Relaxed structures from a DFT study of Sn on Ru's site in Ru (P63/mmc)

They can include metastable forms and reference structures, such as a clean host or a free molecule. Learned potentials proposed many of the starting structures, and made any amorphous part.

A periodic cell (Ru215Sn), relaxed in r2SCAN:
216
Lattice="12.1703 -7.0265 0 0 -14.0531 0 0 0 -17.0541" pbc="T T T"
Ru 8.114 -17.176 -15.988
Ru 10.779 -17.128 -15.988
Ru 4.053 -14.832 -15.988
Ru 6.762 -14.833 -15.988
Ru 9.471 -14.837 -15.988
Sn 0 -12.492 -15.988
Ru 2.766 -12.482 -15.988
Ru 5.404 -12.495 -15.988
Ru 8.114 -12.492 -15.988
Ru 10.818 -12.492 -15.988
Ru 1.391 -10.101 -15.988
Ru 4.056 -10.15 -15.988
Ru 6.761 -10.15 -15.988
Ru 9.466 -10.143 -15.988
Ru 10.796 -7.865 -15.988
Ru 0 -7.811 -15.988
Ru 2.699 -7.81 -15.988
Ru 5.409 -7.807 -15.988
Ru 8.117 -7.805 -15.988
Ru 1.353 -5.465 -15.988
Ru 4.057 -5.465 -15.988
Ru 6.767 -5.469 -15.988
Ru 9.405 -5.455 -15.988
Ru 0 -3.123 -15.988
Ru 2.705 -3.117 -15.988
Ru 5.409 -3.123 -15.988
Ru 1.374 -0.838 -15.988
Ru 5.408 -15.614 -13.857
Ru 8.112 -15.614 -13.854
Ru 6.766 -13.273 -13.857
Ru 9.463 -13.268 -13.857
Ru 5.41 -10.929 -13.854
Ru 8.111 -10.934 -13.857
Ru 10.818 -10.931 -13.854
Ru 4.058 -8.588 -13.854
Ru 6.762 -8.588 -13.857
Ru 0 -6.247 -13.857
Ru 2.707 -6.241 -13.857
Ru 5.404 -6.246 -13.857
Ru 1.352 -3.905 -13.854
Ru 4.06 -3.908 -13.857
Ru 6.76 -3.903 -13.854
Ru 9.466 -17.957 -13.85
Ru 10.814 -15.609 -13.847
Ru 1.382 -13.29 -13.786
Ru 4.063 -13.271 -13.847
Ru 0 -10.896 -13.786
Ru 2.704 -10.931 -13.85
Ru 1.357 -8.583 -13.847
Ru 9.464 -8.594 -13.847
Ru 10.788 -6.263 -13.786
Ru 8.107 -6.245 -13.847
Ru 0 -1.561 -13.85
Ru 2.707 -1.568 -13.847
Ru 8.114 -17.176 -11.725
Ru 10.808 -17.167 -11.706
Ru 4.059 -14.835 -11.722
Ru 6.76 -14.834 -11.725
Ru 9.464 -14.83 -11.721
Ru 0 -12.492 -11.724
Ru 2.717 -12.487 -11.706
Ru 5.414 -12.492 -11.721
Ru 8.114 -12.492 -11.725
Ru 10.819 -12.493 -11.725
Ru 9.463 -10.153 -11.721
Ru 1.363 -10.141 -11.706
Ru 4.056 -10.15 -11.725
Ru 6.762 -10.148 -11.725
Ru 0 -7.805 -11.722
Ru 2.706 -7.803 -11.721
Ru 5.41 -7.808 -11.725
Ru 8.112 -7.808 -11.722
Ru 10.816 -7.821 -11.706
Ru 1.351 -5.466 -11.725
Ru 4.057 -5.465 -11.725
Ru 6.757 -5.465 -11.721
Ru 9.453 -5.461 -11.706
Ru 0 -3.122 -11.725
Ru 2.707 -3.127 -11.721
Ru 5.409 -3.122 -11.725
Ru 1.355 -0.794 -11.706
Ru 9.465 -17.956 -9.594
Ru 5.41 -15.615 -9.591
Ru 8.113 -15.614 -9.592
Ru 10.816 -15.611 -9.588
Ru 1.354 -13.273 -9.591
Ru 4.061 -13.272 -9.588
Ru 6.763 -13.274 -9.592
Ru 9.466 -13.27 -9.592
Ru 0 -10.929 -9.591
Ru 2.705 -10.93 -9.594
Ru 5.41 -10.93 -9.592
Ru 8.112 -10.931 -9.592
Ru 10.818 -10.931 -9.592
Ru 1.354 -8.584 -9.588
Ru 4.057 -8.588 -9.592
Ru 6.76 -8.588 -9.591
Ru 9.464 -8.592 -9.588
Ru 0 -6.245 -9.591
Ru 2.704 -6.244 -9.592
Ru 5.408 -6.247 -9.592
Ru 8.109 -6.246 -9.588
Ru 10.817 -6.247 -9.591
Ru 1.352 -3.904 -9.592
Ru 4.059 -3.904 -9.592
Ru 6.761 -3.903 -9.592
Ru 0 -1.563 -9.594
Ru 2.707 -1.565 -9.588
Ru 8.114 -17.176 -7.461
Ru 10.817 -17.176 -7.461
Ru 4.059 -14.835 -7.461
Ru 6.761 -14.835 -7.461
Ru 9.465 -14.833 -7.461
Ru 0 -12.492 -7.461
Ru 2.705 -12.491 -7.461
Ru 5.41 -12.491 -7.461
Ru 8.114 -12.492 -7.461
Ru 10.819 -12.491 -7.461
Ru 9.465 -10.151 -7.461
Ru 1.353 -10.149 -7.461
Ru 4.056 -10.15 -7.461
Ru 6.761 -10.149 -7.461
Ru 0 -7.805 -7.461
Ru 2.705 -7.806 -7.461
Ru 5.409 -7.808 -7.461
Ru 8.112 -7.808 -7.461
Ru 10.818 -7.808 -7.461
Ru 1.352 -5.465 -7.461
Ru 4.057 -5.465 -7.461
Ru 6.76 -5.465 -7.461
Ru 9.465 -5.464 -7.461
Ru 0 -3.122 -7.461
Ru 2.705 -3.124 -7.461
Ru 5.41 -3.122 -7.461
Ru 1.352 -0.782 -7.461
Ru 9.465 -17.956 -5.328
Ru 5.41 -15.615 -5.331
Ru 8.113 -15.614 -5.33
Ru 10.816 -15.611 -5.335
Ru 1.354 -13.273 -5.332
Ru 4.061 -13.272 -5.335
Ru 6.763 -13.274 -5.331
Ru 9.466 -13.27 -5.331
Ru 0 -10.929 -5.332
Ru 2.705 -10.93 -5.328
Ru 5.41 -10.93 -5.33
Ru 8.112 -10.931 -5.331
Ru 10.818 -10.931 -5.33
Ru 1.354 -8.584 -5.335
Ru 4.057 -8.588 -5.33
Ru 6.76 -8.588 -5.331
Ru 9.464 -8.592 -5.335
Ru 0 -6.245 -5.331
Ru 2.704 -6.244 -5.331
Ru 5.408 -6.247 -5.331
Ru 8.109 -6.246 -5.335
Ru 10.817 -6.247 -5.332
Ru 1.352 -3.904 -5.33
Ru 4.059 -3.904 -5.331
Ru 6.761 -3.903 -5.33
Ru 0 -1.563 -5.328
Ru 2.707 -1.565 -5.335
Ru 8.114 -17.176 -3.198
Ru 10.808 -17.167 -3.217
Ru 4.059 -14.835 -3.2
Ru 6.76 -14.834 -3.198
Ru 9.464 -14.83 -3.201
Ru 0 -12.492 -3.199
Ru 2.717 -12.487 -3.217
Ru 5.414 -12.492 -3.201
Ru 8.114 -12.492 -3.198
Ru 10.819 -12.493 -3.198
Ru 9.463 -10.153 -3.201
Ru 1.363 -10.141 -3.217
Ru 4.056 -10.15 -3.198
Ru 6.762 -10.148 -3.198
Ru 0 -7.805 -3.2
Ru 2.706 -7.803 -3.201
Ru 5.41 -7.808 -3.198
Ru 8.112 -7.808 -3.2
Ru 10.816 -7.821 -3.217
Ru 1.351 -5.466 -3.198
Ru 4.057 -5.465 -3.198
Ru 6.757 -5.465 -3.201
Ru 9.453 -5.461 -3.217
Ru 0 -3.122 -3.198
Ru 2.707 -3.127 -3.201
Ru 5.409 -3.122 -3.198
Ru 1.355 -0.794 -3.217
Ru 9.466 -17.957 -1.073
Ru 5.408 -15.614 -1.065
Ru 8.112 -15.614 -1.069
Ru 10.814 -15.609 -1.076
Ru 1.382 -13.29 -1.136
Ru 4.063 -13.271 -1.076
Ru 6.766 -13.273 -1.065
Ru 9.463 -13.268 -1.065
Ru 0 -10.896 -1.136
Ru 2.704 -10.931 -1.073
Ru 5.41 -10.929 -1.069
Ru 8.111 -10.934 -1.065
Ru 10.818 -10.931 -1.069
Ru 1.357 -8.583 -1.076
Ru 4.058 -8.588 -1.069
Ru 6.762 -8.588 -1.065
Ru 9.464 -8.594 -1.076
Ru 10.788 -6.263 -1.136
Ru 0 -6.247 -1.065
Ru 2.707 -6.241 -1.065
Ru 5.404 -6.246 -1.065
Ru 8.107 -6.245 -1.076
Ru 1.352 -3.905 -1.069
Ru 4.06 -3.908 -1.065
Ru 6.76 -3.903 -1.069
Ru 0 -1.561 -1.073
Ru 2.707 -1.568 -1.076
